Relaxed structures: Sn2OFBr

Films of Sn2OFBr with (110) faces were cut to different thicknesses. Each has the bulk's composition, and bare surfaces. Indices refer to the conventional cell of the ordered crystal (Cmme). The in-plane lattice was held at the bulk's, and all atoms relaxed.

Sn2OFBr (Cmme), relaxed in HSE06:
{"group": "Cmme", "cell": {"a": 5.684, "b": 12.653, "c": 5.742}, "sites": [["Br", "4g", 0, 0.25, 0.2265], ["F", "4b", 0.25, 0, 0.5], ["O", "4a", 0.25, 0, 0], ["Sn", "8m", 0, 0.098, 0.785]]}

Sn2OFBr (Cmme), relaxed in PBEsol:
{"group": "Cmme", "cell": {"a": 5.648, "b": 12.299, "c": 5.683}, "sites": [["Br", "4g", 0, 0.25, 0.2317], ["F", "4b", 0.25, 0, 0.5], ["O", "4a", 0.25, 0, 0], ["Sn", "8m", 0, 0.1014, 0.7827]]}

Sn2OFBr (Cmme), relaxed in r2SCAN+D3(BJ)-ATM:
{"group": "Cmme", "cell": {"a": 5.665, "b": 12.493, "c": 5.695}, "sites": [["Br", "4g", 0, 0.25, 0.2308], ["F", "4b", 0.25, 0, 0.5], ["O", "4a", 0.25, 0, 0], ["Sn", "8m", 0, 0.0992, 0.7832]]}

The (110) surface of Sn2OFBr (Cmme), 5.1 Å film, relaxed in HSE06:
10
Lattice="5.7416 0 0 0 6.9353 0 0 0 17.092" pbc="T T F"
Sn 1.456 1.155 6.995
Br 4.326 2.744 7.358
F 2.948 6.576 7.481
O 0.232 6.551 7.572
Sn 1.172 4.689 7.957
Sn 4.57 6.766 9.135
O 5.509 4.904 9.52
F 2.794 4.879 9.611
Br 1.415 1.776 9.734
Sn 4.285 3.365 10.097

The (110) surface of Sn2OFBr (Cmme), 5.1 Å film, relaxed in PBEsol:
10
Lattice="5.6834 0 0 0 6.767 0 0 0 17.092" pbc="T T F"
Sn 1.37 1.192 6.988
Br 4.282 2.688 7.345
O 0.153 6.378 7.508
F 2.859 6.378 7.467
Sn 1.209 4.577 7.964
Sn 4.474 6.601 9.128
F 2.825 4.8 9.625
O 5.53 4.8 9.584
Br 1.402 1.722 9.747
Sn 4.313 3.218 10.104

The (110) surface of Sn2OFBr (Cmme), 5.1 Å film, relaxed in r2SCAN:
10
Lattice="5.7173 0 0 0 6.9169 0 0 0 17.092" pbc="T T F"
Sn 1.41 1.166 6.984
Br 4.303 2.729 7.371
F 2.9 6.553 7.513
O 0.187 6.539 7.563
Sn 1.193 4.702 7.933
Sn 4.524 6.723 9.159
O 5.53 4.885 9.529
F 2.817 4.872 9.579
Br 1.415 1.779 9.721
Sn 4.308 3.341 10.108

The (110) surface of Sn2OFBr (Cmme), 5.1 Å film, relaxed in r2SCAN+D3(BJ)-ATM:
10
Lattice="5.6946 0 0 0 6.8568 0 0 0 17.092" pbc="T T F"
Sn 1.389 1.167 6.972
Br 4.282 2.716 7.372
O 0.169 6.479 7.55
F 2.877 6.489 7.508
Sn 1.195 4.657 7.933
Sn 4.499 6.668 9.159
O 5.526 4.846 9.542
F 2.817 4.837 9.584
Br 1.412 1.753 9.72
Sn 4.305 3.302 10.12

The (110) surface of Sn2OFBr (Cmme), 7.7 Å film, relaxed in HSE06:
15
Lattice="5.7416 0 0 0 6.9353 0 0 0 19.6583" pbc="T T F"
Sn 1.199 1.218 6.864
Br 4.521 2.545 6.918
F 2.885 6.267 7.524
O 0.17 6.519 7.538
Sn 1.23 4.771 8.032
Sn 4.451 6.874 9.052
Br 1.433 1.656 9.829
F 2.54 5.124 9.829
O 5.601 5.124 9.829
Sn 4.451 3.373 10.607
Sn 1.23 5.476 11.626
O 0.17 3.728 12.12
F 2.885 3.981 12.134
Br 4.521 0.767 12.74
Sn 1.199 2.094 12.794

The (110) surface of Sn2OFBr (Cmme), 7.7 Å film, relaxed in PBEsol:
15
Lattice="5.6834 0 0 0 6.767 0 0 0 19.6583" pbc="T T F"
Sn 1.267 1.174 6.889
Br 4.436 2.659 7.171
O 0.109 6.346 7.481
F 2.782 6.299 7.451
Sn 1.187 4.601 8.039
Sn 4.391 6.762 9.067
Br 1.432 1.616 9.829
F 2.689 4.999 9.829
O 5.629 4.999 9.829
Sn 4.391 3.236 10.591
Sn 1.187 5.398 11.62
O 0.109 3.653 12.177
F 2.782 3.7 12.207
Br 4.436 0.573 12.488
Sn 1.267 2.057 12.769

The (110) surface of Sn2OFBr (Cmme), 7.7 Å film, relaxed in r2SCAN:
15
Lattice="5.7173 0 0 0 6.9169 0 0 0 19.6583" pbc="T T F"
Sn 1.205 1.189 6.852
Br 4.488 2.586 6.995
F 2.829 6.339 7.532
O 0.137 6.493 7.524
Sn 1.231 4.757 8.034
Sn 4.431 6.868 9.073
Br 1.437 1.652 9.829
F 2.611 5.11 9.829
O 5.63 5.11 9.829
Sn 4.431 3.353 10.585
Sn 1.231 5.463 11.624
O 0.137 3.728 12.134
F 2.829 3.881 12.126
Br 4.488 0.717 12.663
Sn 1.205 2.115 12.806

The (110) surface of Sn2OFBr (Cmme), 7.7 Å film, relaxed in r2SCAN+D3(BJ)-ATM:
15
Lattice="5.6946 0 0 0 6.8568 0 0 0 19.6583" pbc="T T F"
Sn 1.219 1.169 6.846
Br 4.458 2.616 7.046
F 2.796 6.334 7.518
O 0.122 6.431 7.514
Sn 1.221 4.7 8.036
Sn 4.414 6.823 9.078
Br 1.435 1.637 9.829
F 2.643 5.066 9.829
O 5.631 5.066 9.829
Sn 4.414 3.308 10.58
Sn 1.221 5.432 11.622
O 0.122 3.7 12.145
F 2.796 3.798 12.14
Br 4.458 0.659 12.612
Sn 1.219 2.105 12.812

The (110) surface of Sn2OFBr (Cmme), 10.3 Å film, relaxed in HSE06:
20
Lattice="5.7416 0 0 0 6.9353 0 0 0 22.2246" pbc="T T F"
Sn 1.444 0.99 6.84
Br 4.644 2.795 7.16
O 0.227 6.375 7.472
F 3.036 6.509 7.457
Sn 1.184 4.543 7.938
Sn 4.578 6.863 9.007
Br 1.605 1.669 9.537
O 0.185 4.896 9.798
F 3.192 5.05 9.897
Sn 4.524 3.438 10.571
Sn 1.218 5.602 11.653
F 2.55 3.99 12.327
O 5.556 4.144 12.427
Br 4.137 0.435 12.688
Sn 1.163 2.177 13.218
Sn 4.557 4.497 14.286
F 2.705 2.53 14.768
O 5.515 2.665 14.752
Br 1.098 6.245 15.064
Sn 4.297 1.114 15.384

The (110) surface of Sn2OFBr (Cmme), 10.3 Å film, relaxed in PBEsol:
20
Lattice="5.6834 0 0 0 6.767 0 0 0 22.2246" pbc="T T F"
Sn 1.27 1.192 6.934
Br 4.397 2.721 7.267
O 0.09 6.336 7.479
F 2.793 6.332 7.487
Sn 1.174 4.581 8.003
Sn 4.399 6.751 9.055
Br 1.423 1.691 9.714
F 2.829 4.909 9.83
O 5.679 4.947 9.824
Sn 4.439 3.306 10.577
Sn 1.245 5.515 11.648
O 0.005 3.873 12.401
F 2.854 3.912 12.394
Br 4.261 0.363 12.51
Sn 1.284 2.069 13.17
Sn 4.51 4.239 14.222
F 2.89 2.488 14.738
O 5.593 2.484 14.745
Br 1.286 6.099 14.957
Sn 4.414 0.862 15.291

The (110) surface of Sn2OFBr (Cmme), 10.3 Å film, relaxed in r2SCAN:
20
Lattice="5.7173 0 0 0 6.9169 0 0 0 22.2246" pbc="T T F"
Sn 1.372 1.021 6.862
Br 4.548 2.837 7.184
O 0.145 6.388 7.48
F 2.937 6.495 7.507
Sn 1.128 4.563 7.923
Sn 4.496 6.823 9.055
Br 1.542 1.708 9.561
O 0.114 4.924 9.795
F 3.092 5.026 9.896
Sn 4.476 3.417 10.594
Sn 1.241 5.599 11.631
F 2.626 3.99 12.329
O 5.603 4.092 12.43
Br 4.175 0.391 12.664
Sn 1.222 2.193 13.17
Sn 4.589 4.453 14.302
F 2.78 2.521 14.718
O 5.572 2.627 14.745
Br 1.17 6.178 15.041
Sn 4.346 1.077 15.363

The (110) surface of Sn2OFBr (Cmme), 10.3 Å film, relaxed in r2SCAN+D3(BJ)-ATM:
20
Lattice="5.6946 0 0 0 6.8568 0 0 0 22.2246" pbc="T T F"
Sn 1.33 1.061 6.875
Br 4.485 2.812 7.206
O 0.113 6.36 7.486
F 2.877 6.437 7.52
Sn 1.124 4.556 7.939
Sn 4.449 6.779 9.069
Br 1.504 1.707 9.594
O 0.079 4.915 9.801
F 3.018 4.973 9.881
Sn 4.45 3.374 10.593
Sn 1.245 5.563 11.632
F 2.677 3.964 12.343
O 5.616 4.022 12.423
Br 4.191 0.373 12.63
Sn 1.246 2.159 13.156
Sn 4.571 4.382 14.286
F 2.817 2.5 14.705
O 5.581 2.578 14.739
Br 1.21 6.125 15.018
Sn 4.364 1.019 15.35
